Relaxed structures: SrMg4Ge3

In SrMg4Ge3, every Sr atom was replaced by Ca, Ba or La. Each began in the structure of SrMg4Ge3, and the atoms and the lattice relaxed within its symmetry.

SrMg4Ge3 (P4/mmm), relaxed in LDA (GPAW):
{"group": "P4/mmm", "cell": {"a": 4.469, "c": 8.66}, "sites": [["Ge", "1b", 0, 0, 0.5], ["Ge", "2h", 0.5, 0.5, 0.1441], ["Mg", "4i", 0, 0.5, 0.3185], ["Sr", "1a", 0, 0, 0]]}

SrMg4Ge3 (P4/mmm), relaxed in MS1 (VASP):
{"group": "P4/mmm", "cell": {"a": 4.549, "c": 8.801}, "sites": [["Ge", "1b", 0, 0, 0.5], ["Ge", "2h", 0.5, 0.5, 0.1466], ["Mg", "4i", 0, 0.5, 0.3188], ["Sr", "1a", 0, 0, 0]]}

SrMg4Ge3 (P4/mmm), relaxed in vdW-DF-C09 (SIESTA):
{"group": "P4/mmm", "cell": {"a": 4.532, "c": 8.811}, "sites": [["Ge", "1b", 0, 0, 0.5], ["Ge", "2h", 0.5, 0.5, 0.1448], ["Mg", "4i", 0, 0.5, 0.3185], ["Sr", "1a", 0, 0, 0]]}

CaMg4Ge3 (P4/mmm), relaxed in LDA (GPAW):
{"group": "P4/mmm", "cell": {"a": 4.397, "c": 8.692}, "sites": [["Ca", "1a", 0, 0, 0], ["Ge", "1b", 0, 0, 0.5], ["Ge", "2h", 0.5, 0.5, 0.1411], ["Mg", "4i", 0, 0.5, 0.3171]]}

CaMg4Ge3 (P4/mmm), relaxed in MS1 (VASP):
{"group": "P4/mmm", "cell": {"a": 4.476, "c": 8.806}, "sites": [["Ca", "1a", 0, 0, 0], ["Ge", "1b", 0, 0, 0.5], ["Ge", "2h", 0.5, 0.5, 0.1408], ["Mg", "4i", 0, 0.5, 0.3165]]}

CaMg4Ge3 (P4/mmm), relaxed in vdW-DF-C09 (SIESTA):
{"group": "P4/mmm", "cell": {"a": 4.467, "c": 8.823}, "sites": [["Ca", "1a", 0, 0, 0], ["Ge", "1b", 0, 0, 0.5], ["Ge", "2h", 0.5, 0.5, 0.1418], ["Mg", "4i", 0, 0.5, 0.3167]]}

BaMg4Ge3 (P4/mmm), relaxed in LDA (GPAW):
{"group": "P4/mmm", "cell": {"a": 4.568, "c": 8.575}, "sites": [["Ba", "1a", 0, 0, 0], ["Ge", "1b", 0, 0, 0.5], ["Ge", "2h", 0.5, 0.5, 0.147], ["Mg", "4i", 0, 0.5, 0.3189]]}

BaMg4Ge3 (P4/mmm), relaxed in MS1 (VASP):
{"group": "P4/mmm", "cell": {"a": 4.639, "c": 8.748}, "sites": [["Ba", "1a", 0, 0, 0], ["Ge", "1b", 0, 0, 0.5], ["Ge", "2h", 0.5, 0.5, 0.1479], ["Mg", "4i", 0, 0.5, 0.3191]]}

BaMg4Ge3 (P4/mmm), relaxed in vdW-DF-C09 (SIESTA):
{"group": "P4/mmm", "cell": {"a": 4.622, "c": 8.745}, "sites": [["Ba", "1a", 0, 0, 0], ["Ge", "1b", 0, 0, 0.5], ["Ge", "2h", 0.5, 0.5, 0.1478], ["Mg", "4i", 0, 0.5, 0.3191]]}

LaMg4Ge3 (P4/mmm), relaxed in LDA (GPAW):
{"group": "P4/mmm", "cell": {"a": 4.404, "c": 8.666}, "sites": [["Ge", "1b", 0, 0, 0.5], ["Ge", "2h", 0.5, 0.5, 0.1409], ["La", "1a", 0, 0, 0], ["Mg", "4i", 0, 0.5, 0.3185]]}

LaMg4Ge3 (P4/mmm), held on the lattice of SrMg4Ge3, relaxed in r2SCAN (VASP):
{"group": "P4/mmm", "cell": {"a": 4.534, "c": 8.764}, "sites": [["Ge", "1b", 0, 0, 0.5], ["Ge", "2h", 0.5, 0.5, 0.1417], ["La", "1a", 0, 0, 0], ["Mg", "4i", 0, 0.5, 0.3182]]}

LaMg4Ge3 (P4/mmm), held on the lattice of SrMg4Ge3, relaxed in PBEsol (VASP):
{"group": "P4/mmm", "cell": {"a": 4.52, "c": 8.751}, "sites": [["Ge", "1b", 0, 0, 0.5], ["Ge", "2h", 0.5, 0.5, 0.1408], ["La", "1a", 0, 0, 0], ["Mg", "4i", 0, 0.5, 0.3179]]}

LaMg4Ge3 (P4/mmm), held on the lattice of SrMg4Ge3, relaxed in LDA (GPAW):
{"group": "P4/mmm", "cell": {"a": 4.469, "c": 8.661}, "sites": [["Ge", "1b", 0, 0, 0.5], ["Ge", "2h", 0.5, 0.5, 0.1413], ["La", "1a", 0, 0, 0], ["Mg", "4i", 0, 0.5, 0.3179]]}

LaMg4Ge3 (P4/mmm), held on the lattice of SrMg4Ge3, relaxed in MS1 (VASP):
{"group": "P4/mmm", "cell": {"a": 4.549, "c": 8.8}, "sites": [["Ge", "1b", 0, 0, 0.5], ["Ge", "2h", 0.5, 0.5, 0.1398], ["La", "1a", 0, 0, 0], ["Mg", "4i", 0, 0.5, 0.3174]]}

LaMg4Ge3 (P4/mmm), held on the lattice of SrMg4Ge3, relaxed in vdW-DF-C09 (SIESTA):
{"group": "P4/mmm", "cell": {"a": 4.533, "c": 8.812}, "sites": [["Ge", "1b", 0, 0, 0.5], ["Ge", "2h", 0.5, 0.5, 0.1419], ["La", "1a", 0, 0, 0], ["Mg", "4i", 0, 0.5, 0.3171]]}
